Relaxed crystal structures

La4Sb3O4 (Amm2), relaxed in r2SCAN+rVV10:
{"group": "Amm2", "cell": {"a": 8.47, "b": 4.15, "c": 14.571}, "sites": [["La", "2a", 0, 0, 0], ["La", "2b", 0.5, 0, 0.0164], ["La", "4c", 0.2401, 0, 0.6663], ["Sb", "2a", 0, 0, 0.2988], ["Sb", "4c", 0.3147, 0, 0.3591], ["O", "2a", 0, 0, 0.5775], ["O", "2b", 0.5, 0, 0.603], ["O", "4c", 0.2453, 0, 0.0859]]}

LaMnSbN (P4/nmm), relaxed in r2SCAN+rVV10:
{"group": "P4/nmm", "origin": 2, "cell": {"a": 4.239, "c": 9.834}, "sites": [["La", "2c", 0.25, 0.25, 0.1152], ["Mn", "2b", 0.75, 0.25, 0.5], ["Sb", "2c", 0.25, 0.25, 0.6726], ["N", "2a", 0.75, 0.25, 0]]}

LaTiSbO (P4/nmm), relaxed in r2SCAN+rVV10:
{"group": "P4/nmm", "origin": 2, "cell": {"a": 4.2, "c": 9.822}, "sites": [["La", "2c", 0.25, 0.25, 0.1178], ["Ti", "2b", 0.75, 0.25, 0.5], ["Sb", "2c", 0.25, 0.25, 0.6894], ["O", "2a", 0.75, 0.25, 0]]}

LaTiSbO (P4/nmm), no spin, relaxed in r2SCAN+rVV10:
{"group": "P4/nmm", "origin": 2, "cell": {"a": 4.241, "c": 9.534}, "sites": [["La", "2c", 0.25, 0.25, 0.1193], ["Ti", "2b", 0.75, 0.25, 0.5], ["Sb", "2c", 0.25, 0.25, 0.6831], ["O", "2a", 0.75, 0.25, 0]]}

LaNi2Sb2 (P4/nmm), relaxed in r2SCAN+rVV10:
{"group": "P4/nmm", "origin": 2, "cell": {"a": 4.48, "c": 9.961}, "sites": [["La", "2c", 0.25, 0.25, 0.2614], ["Ni", "2b", 0.75, 0.25, 0.5], ["Ni", "2c", 0.25, 0.25, 0.879], ["Sb", "2c", 0.25, 0.25, 0.6257], ["Sb", "2a", 0.75, 0.25, 0]]}

La2C6Sb (P-3m1), relaxed in r2SCAN+rVV10:
{"group": "P-3m1", "cell": {"a": 4.348, "c": 8.715}, "sites": [["La", "2d", "1/3", "2/3", 0.2772], ["Sb", "1b", 0, 0, 0.5], ["C", "6g", 0.3332, 0, 0]]}

La2C6Sb (R-3m), relaxed in r2SCAN+rVV10:
{"group": "R-3m", "cell": {"a": 4.347, "c": 26.234}, "sites": [["La", "6c", 0, 0, 0.0927], ["Sb", "3b", 0, 0, 0.5], ["C", "18f", 0.3332, 0, 0]]}

La2MnC6Sb (R3m), relaxed in r2SCAN+rVV10:
{"group": "R3m", "cell": {"a": 4.369, "c": 27.857}, "sites": [["La", "3a", 0, 0, 0.4231], ["La", "3a", 0, 0, 0.5842], ["Sb", "3a", 0, 0, 0.1689], ["Mn", "3a", 0, 0, 0.8397], ["C", "18c", 0.3333, 0.0001, 0.0038]]}
